Relaxed structures from a DFT study of interstitial H in a stack of amorphous HfO2 between Pt(111) electrodes

They can include metastable forms and reference structures, such as a clean host or a free molecule. Learned potentials proposed many of the starting structures, and made any amorphous part.

A periodic cell (HHf46O92Pt75), relaxed in HSE06:
214
Lattice="10.0476 0 0 0.3865 10.0402 0 -0.5314 -0.224 28.2501" pbc="T T T"
Pt 2.056 0.441 0.04
Pt 7.594 1.879 0.048
Pt 1.644 7.823 0.019
Pt 4.309 8.452 0.008
Pt 2.793 3.044 0.092
Pt 5.583 3.737 0.094
Pt 6.291 6.39 0.116
Pt 9.078 7.183 0.1
Pt 7.095 9.255 0.052
Pt 9.846 9.848 0.14
Pt 4.68 1.165 0.179
Pt 3.58 5.726 0.198
Pt 9.742 4.164 2.042
Pt 6.341 0.82 2.327
Pt 7.062 3.467 2.258
Pt 2.33 4.792 2.338
Pt 7.771 6.069 2.283
Pt 5.889 8.118 2.283
Pt 8.548 8.734 2.334
Pt 3.547 0.097 2.421
Pt 9.013 1.395 2.362
Pt 1.529 2.053 2.368
Pt 4.235 2.772 2.414
Pt 5.035 5.422 2.429
Pt 0.486 6.788 2.404
Pt 3.202 7.519 2.396
Pt 1.231 9.4 2.472
Pt 8.559 3.083 4.448
Pt 5.829 2.359 4.513
Pt 1.129 3.847 4.5
Pt 6.594 5.026 4.527
Pt 5.492 9.69 4.519
Pt 7.825 0.332 4.59
Pt 3.092 1.734 4.649
Pt 3.801 4.457 4.635
Pt 9.305 5.721 4.581
Pt 4.689 7.09 4.637
Pt 7.417 7.664 4.599
Pt 0.446 1.097 4.672
Pt 1.926 6.488 4.722
Pt 10.065 8.393 4.733
Pt 2.693 9.078 4.745
Pt 4.72 1.239 6.729
Pt 7.404 1.983 6.743
Pt 5.428 3.96 6.716
Pt 10.028 2.78 6.801
Pt 2.664 3.43 6.796
Pt 8.123 4.729 6.792
Pt 6.187 6.632 6.85
Pt 7.055 9.317 6.799
Pt 9.334 0.038 6.936
Pt 1.961 0.679 6.919
Pt 3.471 6.073 6.949
Pt 8.934 7.392 6.93
Pt 4.295 8.672 6.877
Pt 0.76 5.398 7.043
Pt 1.522 8.048 7.149
Pt 4.281 2.831 8.904
Pt 1.594 2.372 9.049
Pt 7.001 3.523 8.99
Pt 3.588 0.284 9.125
Pt 6.23 0.905 9.092
Pt 5.178 5.521 9.084
Pt 5.881 8.343 9.134
Pt 8.889 1.624 9.174
Pt 2.294 5.033 9.229
Pt 7.743 6.387 9.163
Pt 9.593 4.309 9.262
Pt 3.141 7.707 9.268
Pt 1.21 9.808 9.323
Pt 0.33 7.058 9.409
Pt 8.514 9.032 9.376
O 5.241 4.746 11.04
O 2.795 5.03 11.208
O 0.867 0.15 11.34
O 9.189 4.283 11.265
O 3.214 7.845 11.298
Hf 3.787 3.117 11.444
O 9.865 6.823 11.438
Hf 8.893 0.781 11.789
Hf 7.118 4.083 11.781
Hf 4.755 6.648 11.766
O 3.665 0.981 11.922
Hf 1.291 8.189 11.929
Hf 0.916 4.886 12.129
Hf 7.874 7.943 12.121
O 5.795 8.326 12.116
O 7.075 -0.041 12.227
O 6.929 6.075 12.399
O 7.927 2.366 12.492
O 2.076 3.093 12.543
O 5.372 2.917 12.664
O 9.577 8.974 12.911
Hf 5.175 0.145 13.092
O 1.721 6.51 13.144
Hf 2.028 1.127 13.299
O 0.051 1.609 13.257
O 2.053 9.076 13.609
O 4.511 6.448 13.708
O 7.152 4.125 13.928
O -0.013 4.488 13.89
O 7.83 7.67 14.192
O 3.913 1.575 14.334
Hf 8.819 2.786 14.349
O 4.464 9.078 14.472
Hf 2.935 7.483 14.562
Hf 6.701 5.994 14.685
O 6.247 0.798 14.761
Hf 5.501 2.874 14.783
Hf 9.371 8.86 15.121
O 1.82 1.102 15.338
O 8.861 0.885 15.372
O 0.55 7.33 15.393
O 5.06 4.602 15.621
Hf 0.503 5.374 15.713
O 2.528 5.696 15.766
O 7.298 2.804 15.971
O -0.082 3.263 16.049
O 8.291 5.465 15.956
Hf 3.705 0.257 16.09
O 5.79 6.873 16.263
O 3.211 8.123 16.528
O 8.019 8.895 16.629
Hf 7.017 0.851 16.735
O 4.9 1.931 16.659
Hf 0.527 1.383 16.872
O 0.481 9.405 16.874
Hf 4.102 5.847 17.078
Hf 8.38 3.941 17.408
O 5.699 9.571 17.361
O 2.256 0.423 17.694
O 8.744 1.775 17.823
O 0.199 5.184 17.754
Hf 6.665 7.861 17.777
Hf 1.785 8.453 18.034
O 3.472 4.233 18.144
O 6.372 4.26 18.145
O 1.201 2.714 18.449
H 8.954 6.112 18.366
Hf 4.912 2.847 18.487
O 2.497 6.52 18.636
O 5.094 6.857 18.734
O 6.621 1.503 18.828
O 8.085 6.391 18.758
Hf 1.611 4.626 19.346
O 4.173 1.177 19.368
O 8.534 3.854 19.413
Hf 2.194 1.349 19.647
O 0.356 8.048 19.577
O 7.323 8.606 19.622
O 2.825 8.957 19.703
O 0.262 0.536 19.786
Hf 8.675 1.853 19.96
Hf 5.814 0.2 20.248
Hf 6.713 4.721 20.157
Hf 3.766 7.164 20.329
O 5.098 3.598 20.386
O 2.537 3.123 20.582
Hf 8.789 7.418 20.575
O 0.257 5.492 20.88
O 2.746 5.497 21.035
O 7.524 0.796 21.22
Hf 1.281 9.12 21.217
O -0.023 2.629 21.274
O 5.212 5.952 21.291
O 5.066 8.675 21.255
O 7.431 3.294 21.454
O 7.748 5.898 21.49
O 2.279 0.639 21.642
O 5.126 1.207 21.844
Hf 3.859 3.967 22.036
O 2.633 7.793 22.052
Hf 9.125 4.275 22.194
O 0.078 7.761 22.152
O 7.798 8.36 22.271
Hf 6.201 7.232 22.485
O 0.013 0.165 22.722
Hf 1.431 6.166 22.719
Hf 1.079 1.936 22.867
Hf 3.873 -0.014 22.962
Hf 6.725 1.911 22.999
O 1.07 4.08 23.03
O 3.019 2.55 23.299
O 5.573 3.672 23.277
O 8.728 2.783 23.6
O 9.45 5.719 23.631
O 3.123 5.241 23.709
O 5.177 8.397 23.824
Hf 9.21 8.867 23.812
O 7.749 0.492 24.132
O 6.264 6.159 24.139
O 5.09 0.953 24.225
O 2.374 -0.043 24.289
O 0.932 7.525 24.629
O 0.876 2.287 24.923
Hf 2.345 3.776 24.942
Hf 5.97 4.437 25.17
O 8.129 7.727 25.18
O 6.854 2.513 25.344
Hf 8.964 1.716 25.354
O -0.261 -0.137 25.456
Hf 9.368 6.128 25.564
Hf 5.846 7.725 25.602
O 4.227 3.305 25.742
Hf 1.949 8.934 25.688
O 7.89 4.797 25.94
O 1.014 4.972 25.998
Hf 5.325 1.439 26.085
O 3.839 8.237 26.222
O 5.332 5.947 26.423
O 6.34 9.538 26.36
Pt 7.935 4.323 27.978
Pt 0.522 4.841 28.041
Pt -0.384 2.152 28.051

A periodic cell (HHf46O92Pt75), relaxed in HSE06:
214
Lattice="10.0476 0 0 0.3865 10.0402 0 -0.5314 -0.224 28.2501" pbc="T T T"
Pt 2.765 3.035 0.025
Pt 1.631 7.826 0.01
Pt 4.313 8.443 0
Pt 7.071 9.281 0.024
Pt 6.289 6.34 0.117
Pt 9.057 7.243 0.094
Pt 9.829 9.845 0.081
Pt 4.609 1.132 0.17
Pt 5.44 3.73 0.166
Pt 3.59 5.762 0.198
Pt 8.905 1.498 2.149
Pt 9.722 4.171 2.092
Pt 6.276 0.839 2.264
Pt 1.46 2.045 2.305
Pt 6.993 3.483 2.294
Pt 2.332 4.783 2.329
Pt 7.761 6.088 2.313
Pt 5.87 8.141 2.259
Pt 8.529 8.793 2.309
Pt 3.473 0.078 2.412
Pt 4.163 2.75 2.421
Pt 0.458 6.777 2.413
Pt 3.17 7.504 2.416
Pt 1.177 9.399 2.436
Pt 5.04 5.443 2.467
Pt 8.536 3.052 4.448
Pt 7.767 0.37 4.496
Pt 0.339 1.095 4.548
Pt 5.751 2.33 4.521
Pt 1.149 3.831 4.505
Pt 5.438 9.702 4.501
Pt 2.986 1.718 4.619
Pt 3.828 4.442 4.64
Pt 6.613 5.006 4.581
Pt 9.299 5.681 4.612
Pt 4.69 7.101 4.636
Pt 7.405 7.691 4.581
Pt 1.932 6.455 4.736
Pt 10.018 8.362 4.718
Pt 2.606 9.067 4.743
Pt 4.657 1.23 6.707
Pt 7.383 1.968 6.718
Pt 5.463 3.931 6.747
Pt -0.011 2.737 6.788
Pt 2.697 3.399 6.801
Pt 8.152 4.695 6.844
Pt 6.215 6.618 6.84
Pt 7.029 9.311 6.772
Pt 9.29 0.023 6.866
Pt 1.893 0.652 6.894
Pt 8.927 7.368 6.945
Pt 4.265 8.646 6.853
Pt 0.771 5.358 7.041
Pt 3.493 6.04 6.952
Pt 1.493 8.013 7.171
Pt 4.315 2.799 8.934
Pt 1.609 2.34 9.042
Pt 3.642 0.258 9.071
Pt 6.266 0.861 9.05
Pt 7.059 3.486 9.051
Pt 5.205 5.461 9.065
Pt 5.882 8.267 9.122
Pt 8.913 1.578 9.171
Pt 2.295 5.003 9.223
Pt 7.798 6.367 9.187
Pt 9.64 4.308 9.293
Pt 3.155 7.693 9.276
Pt 1.263 9.794 9.336
Pt 8.543 8.999 9.375
Pt 0.399 7.081 9.452
O 5.274 4.756 11.052
O 2.786 5.043 11.202
O 9.277 4.293 11.321
O 3.233 7.851 11.322
O 0.917 0.145 11.372
Hf 3.845 3.169 11.481
Hf 4.885 6.758 11.542
O 9.98 6.826 11.51
Hf 8.97 0.842 11.803
Hf 7.185 4.114 11.787
O 3.725 1.045 11.957
Hf 1.363 8.211 12.037
Hf 7.927 8.001 12.092
O 5.852 8.415 12.108
O 7.159 0.022 12.203
Hf 0.972 4.943 12.198
O 6.977 6.131 12.294
O 7.98 2.419 12.545
O 2.17 3.153 12.636
O 5.448 2.968 12.711
O 9.63 9.002 12.954
Hf 5.274 0.239 13.096
Hf 2.092 1.19 13.345
O 0.112 1.654 13.282
O 1.785 6.552 13.332
O 4.639 6.453 13.546
O 2.178 9.099 13.698
O 7.252 4.268 14.007
O 0.1 4.442 13.982
O 7.758 7.716 14.137
O 3.985 1.579 14.371
Hf 8.84 2.8 14.405
Hf 6.458 6.122 14.52
O 4.654 9.135 14.503
Hf 3.248 7.553 14.573
O 6.417 0.939 14.719
Hf 5.579 2.889 14.82
Hf 9.369 8.864 15.11
O 8.918 0.926 15.386
O 1.861 1.236 15.384
O 0.028 7.004 15.539
O 5.076 4.634 15.572
Hf 0.847 5.261 15.728
O 2.721 5.861 15.81
H 8.69 6.487 15.978
Hf 3.686 0.276 16.14
O 7.356 2.917 16.129
O 5.493 7.014 16.142
O 9.862 3.36 16.177
O 7.843 6.011 16.244
O 3.147 8.372 16.445
O 7.987 8.902 16.548
O 4.943 1.919 16.662
O 0.565 9.307 16.706
Hf 7.034 0.86 16.8
Hf 0.455 1.371 16.886
Hf 4.248 5.696 17.218
Hf 8.313 4.334 17.452
O 5.75 9.562 17.461
O 2.158 0.456 17.732
O 0.256 5.211 17.705
Hf 6.739 7.71 17.679
O 8.746 1.272 17.913
Hf 1.791 8.412 18.008
O 3.319 4.071 18.117
O 6.106 4.424 18.086
Hf 4.865 2.802 18.506
O 1.014 2.68 18.566
O 2.554 6.487 18.586
O 5.096 6.884 18.728
O 6.575 1.597 18.847
O 7.828 6.186 18.883
O 4.11 1.133 19.323
O 8.4 3.728 19.275
Hf 1.518 4.597 19.358
O 0.349 7.988 19.519
O 7.401 8.594 19.47
Hf 2.144 1.309 19.664
O 2.813 8.91 19.688
O 0.264 0.505 19.922
Hf 8.624 1.788 19.921
Hf 5.766 0.087 20.094
Hf 6.655 4.751 20.145
Hf 3.752 7.131 20.326
O 5 3.603 20.371
Hf 8.761 7.283 20.433
O 2.371 3.041 20.725
O 0.164 5.391 20.847
O 2.693 5.456 20.996
O 7.454 0.71 21.134
O 5.091 8.591 21.221
Hf 1.266 9.043 21.212
O 5.177 5.908 21.313
O 7.37 3.258 21.376
O -0.253 2.539 21.458
O 2.33 0.534 21.643
O 7.716 5.824 21.552
O 5.066 1.106 21.722
Hf 3.838 3.956 22.052
O 0.047 7.689 22.094
O 2.634 7.734 22.056
O 7.79 8.31 22.199
Hf 8.991 4.233 22.336
Hf 6.226 7.168 22.498
Hf 1.367 6.115 22.691
O 0.085 0.093 22.75
Hf 6.678 1.831 22.8
Hf 1.158 1.897 22.759
Hf 3.91 -0.099 22.926
O 0.983 4.045 23.037
O 3.02 2.549 23.318
O 5.536 3.577 23.287
O 3.053 5.211 23.69
O 9.438 5.735 23.665
O 5.2 8.335 23.827
Hf 9.193 8.839 23.751
O 8.193 3.065 23.858
O 7.791 0.56 24
O 5.173 0.943 24.131
O 6.246 6.056 24.145
O 2.489 -0.022 24.359
O 0.902 7.535 24.608
O 0.743 2.269 24.772
Hf 2.296 3.755 24.922
O 8.082 7.72 25.126
Hf 6.068 4.322 25.169
Hf 8.914 1.695 25.345
O -0.313 -0.166 25.436
Hf 9.367 6.16 25.596
Hf 5.825 7.636 25.616
O 4.214 3.264 25.692
Hf 1.933 8.934 25.674
Hf 5.081 1.328 26.039
O 6.832 2.279 26.023
O 7.923 4.784 25.997
O 0.986 4.953 25.989
O 3.805 8.142 26.208
O 6.278 9.492 26.317
O 5.37 5.818 26.414
Pt -0.346 2.193 27.976
Pt 7.992 4.429 28.05
Pt 7.078 1.831 28.144
Pt 0.567 4.871 28.056
Pt 1.49 0.205 28.22

A periodic cell (Hf46O92Pt75), relaxed in HSE06:
213
Lattice="10.0476 0 0 0.3865 10.0402 0 -0.5314 -0.224 28.2501" pbc="T T T"
Pt 2.034 0.405 0.026
Pt 1.629 7.79 0.02
Pt 7.065 9.226 0.03
Pt 7.548 1.854 0.084
Pt 2.773 3.002 0.088
Pt 5.53 3.71 0.136
Pt 6.272 6.354 0.101
Pt 9.058 7.169 0.085
Pt 9.826 9.812 0.114
Pt 4.662 1.123 0.184
Pt 3.564 5.695 0.182
Pt 9.753 4.139 2.059
Pt 6.334 0.792 2.337
Pt 7.066 3.451 2.278
Pt 2.334 4.769 2.332
Pt 7.77 6.05 2.268
Pt 5.88 8.097 2.263
Pt 8.544 8.718 2.318
Pt 3.54 0.07 2.428
Pt 9.009 1.376 2.358
Pt 1.53 2.027 2.365
Pt 4.232 2.742 2.423
Pt 5.027 5.407 2.425
Pt 0.48 6.766 2.393
Pt 3.195 7.495 2.393
Pt 1.228 9.375 2.463
Pt 5.834 2.341 4.529
Pt 8.576 3.068 4.469
Pt 1.149 3.837 4.505
Pt 6.601 5.014 4.518
Pt 5.502 9.678 4.522
Pt 7.843 0.326 4.592
Pt 3.815 4.449 4.634
Pt 9.307 5.709 4.576
Pt 4.691 7.085 4.625
Pt 7.426 7.659 4.574
Pt 0.458 1.085 4.659
Pt 3.104 1.718 4.655
Pt 1.927 6.476 4.722
Pt 10.067 8.384 4.726
Pt 2.692 9.065 4.752
Pt 4.726 1.239 6.746
Pt 5.458 3.958 6.719
Pt 7.417 1.981 6.759
Pt 0 2.778 6.811
Pt 2.689 3.436 6.798
Pt 8.138 4.727 6.797
Pt 6.213 6.645 6.824
Pt 7.073 9.325 6.785
Pt 9.364 0.057 6.942
Pt 1.978 0.686 6.926
Pt 3.487 6.077 6.939
Pt 8.952 7.402 6.921
Pt 4.301 8.673 6.876
Pt 0.76 5.393 7.043
Pt 1.524 8.046 7.154
Pt 4.302 2.855 8.919
Pt 7.049 3.551 9.016
Pt 3.609 0.319 9.14
Pt 6.254 0.936 9.094
Pt 1.612 2.393 9.055
Pt 5.2 5.522 9.052
Pt 7.786 6.415 9.149
Pt 5.901 8.367 9.118
Pt 8.915 1.651 9.202
Pt 2.311 5.051 9.217
Pt 9.637 4.356 9.3
Pt 3.162 7.739 9.26
Pt 8.533 9.056 9.343
Pt 1.229 9.839 9.341
Pt 0.384 7.108 9.435
O 5.29 4.774 11.012
O 2.802 5.06 11.185
O 9.266 4.332 11.314
O 3.247 7.878 11.284
O 0.912 0.166 11.358
Hf 3.847 3.173 11.491
O 9.968 6.871 11.481
Hf 4.86 6.735 11.624
Hf 8.969 0.857 11.841
Hf 7.177 4.144 11.829
O 3.738 1.068 11.943
Hf 1.377 8.231 12.04
Hf 7.932 8.007 12.13
O 5.85 8.415 12.052
O 7.151 0.025 12.195
Hf 0.98 4.951 12.211
O 6.982 6.148 12.29
O 7.967 2.434 12.547
O 2.173 3.177 12.628
O 5.433 3.039 12.72
O 9.64 9.026 12.953
Hf 5.26 0.22 13.118
O 0.117 1.698 13.273
O 1.828 6.561 13.252
Hf 2.087 1.205 13.37
O 4.636 6.461 13.58
O 2.201 9.121 13.673
O 7.261 4.282 14.008
O 0.094 4.502 13.981
O 7.757 7.754 14.138
O 3.981 1.574 14.358
Hf 8.835 2.831 14.427
O 4.64 9.117 14.494
Hf 6.507 6.133 14.631
Hf 3.213 7.541 14.609
O 6.393 0.935 14.71
Hf 5.562 2.901 14.832
Hf 9.367 8.868 15.147
O 8.913 0.952 15.365
O 1.837 1.269 15.378
O 0.317 7.187 15.462
O 5.07 4.64 15.577
Hf 0.787 5.354 15.757
O 2.708 5.818 15.806
O 7.322 2.925 16.111
O 5.404 7.045 16.135
Hf 3.698 0.258 16.16
O 9.815 3.415 16.18
O 7.726 6.021 16.297
O 3.095 8.402 16.445
O 7.978 8.92 16.566
O 4.915 1.944 16.663
Hf 7.009 0.87 16.798
O 0.514 9.388 16.776
Hf 0.439 1.416 16.892
Hf 4.231 5.677 17.23
Hf 8.249 4.425 17.408
O 5.719 9.565 17.379
Hf 6.756 7.657 17.631
O 2.163 0.494 17.728
O 0.236 5.265 17.724
O 8.713 1.314 17.894
Hf 1.752 8.444 18.006
O 3.285 4.064 18.13
O 6.033 4.423 18.097
Hf 4.822 2.782 18.525
O 0.979 2.701 18.561
O 2.54 6.498 18.575
O 5.086 6.888 18.725
O 6.541 1.58 18.844
O 7.798 6.19 18.891
O 8.338 3.75 19.252
Hf 1.504 4.613 19.329
O 4.09 1.106 19.354
O 7.379 8.595 19.443
O 0.325 7.978 19.526
Hf 2.111 1.329 19.663
O 2.781 8.919 19.688
O 0.238 0.487 19.869
Hf 8.606 1.81 19.89
Hf 5.773 0.087 20.112
Hf 6.636 4.737 20.134
Hf 3.732 7.145 20.299
O 5.005 3.574 20.392
Hf 8.723 7.295 20.418
O 2.413 3.073 20.672
O 0.154 5.408 20.841
O 2.663 5.481 20.995
O 7.457 0.727 21.142
O 5.066 8.586 21.213
Hf 1.224 9.06 21.198
O -0.171 2.572 21.334
O 5.133 5.894 21.312
O 7.368 3.249 21.382
O 7.686 5.828 21.537
O 2.268 0.565 21.639
O 5.069 1.083 21.75
Hf 3.809 3.966 22.02
O 0.02 7.695 22.094
O 2.608 7.763 22.052
Hf 9.013 4.228 22.239
O 7.752 8.307 22.199
Hf 6.19 7.152 22.48
O 0.008 0.115 22.739
Hf 1.36 6.13 22.663
Hf 6.662 1.831 22.841
Hf 1.095 1.904 22.784
Hf 3.856 -0.124 22.891
O 0.98 4.048 23.029
O 2.984 2.553 23.299
O 5.535 3.584 23.287
O 9.401 5.712 23.632
O 8.439 2.899 23.697
O 3.04 5.226 23.689
Hf 9.155 8.826 23.738
O 5.155 8.321 23.813
O 7.717 0.494 24.039
O 5.072 0.903 24.14
O 6.234 6.075 24.147
O 2.399 -0.065 24.297
O 0.869 7.512 24.607
O 0.766 2.257 24.832
Hf 2.266 3.758 24.893
O 8.061 7.707 25.148
Hf 5.96 4.342 25.171
Hf 8.874 1.687 25.308
O -0.335 -0.171 25.445
Hf 9.319 6.115 25.54
O 6.777 2.4 25.631
Hf 5.813 7.66 25.588
Hf 1.893 8.925 25.642
O 4.152 3.264 25.718
Hf 5.151 1.366 26.01
O 7.868 4.752 25.972
O 0.951 4.943 26.004
O 3.783 8.188 26.215
O 6.279 9.5 26.341
O 5.305 5.872 26.415
Pt 7.921 4.309 28.004
Pt 0.507 4.809 28.041
Pt -0.415 2.117 28.058
Pt 3.754 8.191 28.242
